Relaxed surfaces of CoMn2Si (P4/nmm)

Miller indices refer to the conventional cell with roughly a = 3.9 Å, c = 6.2 Å. A slab's termination, or an adsorbate's site, needn't be the most stable one. Unless it was free, the lattice is the bulk crystal's, which may come from another functional.

A (100) slab (6 Co, 12 Mn and 6 Si atoms, net moment 7.6 μB), relaxed in r2SCAN:
24
Lattice="3.8628 0 0 0 6.4328 0 0 0 23.9369" pbc="T T F"
Mn 2.897 3.106 7.026
Mn 0.966 5.018 7.03
Co 2.897 0.134 7.121
Si 0.966 1.388 7.217
Mn 0.966 3.317 9.03
Si 2.897 5.072 9.016
Mn 2.897 1.529 9.101
Co 0.966 6.386 9.1
Si 0.966 1.405 10.983
Mn 2.897 3.248 10.999
Mn 0.966 4.922 11.029
Co 2.897 6.413 11.009
Co 0.966 0.019 12.928
Mn 2.897 1.511 12.907
Mn 0.966 3.184 12.938
Si 2.897 5.027 12.954
Co 2.897 0.047 14.837
Mn 0.966 4.904 14.836
Si 0.966 1.361 14.921
Mn 2.897 3.116 14.907
Si 2.897 5.045 16.72
Co 0.966 6.299 16.816
Mn 2.897 1.414 16.907
Mn 0.966 3.327 16.911

A (112) slab (12 Co, 24 Mn and 12 Si atoms, net moment 16.4 μB), relaxed in r2SCAN:
48
Lattice="5.4628 0 0 0 8.4394 0 0 0 24.9645" pbc="T T F"
Mn 1.346 1.25 7.091
Mn 4.116 1.25 7.091
Mn 2.731 3.489 7.169
Mn 2.731 7.434 7.239
Si 0 3.498 7.337
Si 0 7.452 7.357
Co 1.287 5.474 7.494
Co 4.176 5.474 7.494
Mn 0 1.199 9.265
Co 1.376 3.236 9.262
Co 4.087 3.236 9.262
Si 2.731 5.267 9.313
Si 2.731 1.272 9.376
Mn 0 5.283 9.466
Mn 1.382 7.494 9.503
Mn 4.081 7.494 9.503
Si 0 3.296 11.207
Co 1.366 1.31 11.314
Co 4.097 1.31 11.314
Mn 2.731 3.392 11.3
Mn 1.374 5.604 11.53
Mn 4.088 5.604 11.53
Mn 2.731 7.744 11.642
Si 0 7.842 11.674
Si 2.731 1.564 13.291
Mn 0 1.662 13.322
Mn 1.357 3.801 13.434
Mn 4.106 3.801 13.434
Mn 0 6.014 13.665
Co 1.365 8.096 13.651
Co 4.098 8.096 13.651
Si 2.731 6.109 13.757
Mn 1.349 1.912 15.461
Mn 4.113 1.912 15.461
Mn 2.731 4.123 15.498
Si 0 8.133 15.588
Si 0 4.139 15.651
Co 1.355 6.17 15.702
Co 4.107 6.17 15.702
Mn 2.731 8.207 15.7
Co 1.445 3.931 17.471
Co 4.018 3.931 17.471
Si 2.731 1.953 17.608
Si 2.731 5.908 17.627
Mn 0 1.972 17.725
Mn 0 5.916 17.795
Mn 1.385 8.156 17.874
Mn 4.078 8.156 17.874

A (001) slab (4 Co, 8 Mn and 4 Si atoms, net moment 3.6 μB), relaxed in r2SCAN with the first 8 atoms held:
16
Lattice="3.8628 0 0 0 3.8628 0 0 0 25.4364" pbc="T T F"
Si 0.966 0.966 10.043
Mn 2.897 2.897 10.154
Mn 2.897 0.966 11.864
Mn 0.966 2.897 11.864
Mn 0.966 0.966 13.573
Si 2.897 2.897 13.684
Co 2.897 0.966 15.08
Co 0.966 2.897 15.08
Mn 0.966 0.966 7.04
Si 2.897 2.897 7.371
Co 2.897 0.966 8.65
Co 0.966 2.897 8.65
Si 0.966 0.966 16.421
Mn 2.897 2.897 16.607
Mn 2.897 0.966 18.285
Mn 0.966 2.897 18.285

A (113) slab (14 Co, 28 Mn and 14 Si atoms, net moment 15.8 μB), relaxed in r2SCAN with the first 21 atoms held:
56
Lattice="5.4628 0 0 2.7314 10.4175 0 0 0 25.5852" pbc="T T F"
Si 5.463 6.008 10.601
Co 4.097 7.944 10.855
Co 6.828 7.944 10.855
Si 5.463 9.881 11.11
Mn 2.731 9.949 11.198
Mn 1.366 1.661 11.699
Mn 4.097 1.661 11.699
Mn 5.463 3.791 12.2
Si 2.731 3.86 12.287
Co 4.097 5.796 12.542
Co 6.828 5.796 12.542
Si 2.731 7.732 12.797
Mn 5.463 7.801 12.884
Mn 4.097 9.93 13.385
Mn 6.828 9.93 13.385
Mn 2.731 1.643 13.886
Si 5.463 1.711 13.974
Co 1.366 3.647 14.229
Co 4.097 3.647 14.229
Si 5.463 5.584 14.483
Mn 2.731 5.652 14.571
Mn 5.463 0.019 7.131
Si 2.731 0.192 7.373
Co 1.404 2.025 7.621
Co 4.058 2.025 7.621
Mn 5.463 3.999 7.728
Si 2.731 3.931 7.813
Mn 4.072 6.101 8.32
Mn 6.853 6.101 8.32
Mn 5.463 8.22 8.708
Si 2.731 8.231 8.938
Co 4.079 10.152 9.193
Co 6.847 10.152 9.193
Si 5.463 1.698 9.47
Mn 2.731 1.719 9.582
Mn 1.348 3.833 10.011
Mn 4.114 3.833 10.011
Mn 2.731 5.942 10.519
Mn 4.123 7.765 15.087
Mn 6.803 7.765 15.087
Mn 2.731 9.882 15.501
Si 5.463 9.919 15.651
Co 1.368 1.449 15.905
Co 4.095 1.449 15.905
Si 2.731 3.338 16.146
Mn 5.463 3.44 16.285
Mn 4.082 5.525 16.735
Mn 6.844 5.525 16.735
Si 2.731 7.638 17.289
Mn 5.463 7.619 17.399
Co 4.025 9.577 17.459
Co 6.901 9.577 17.459
Si 5.463 1.051 17.831
Mn 2.731 1.054 17.985
Mn 1.359 3.177 18.437
Mn 4.103 3.177 18.437
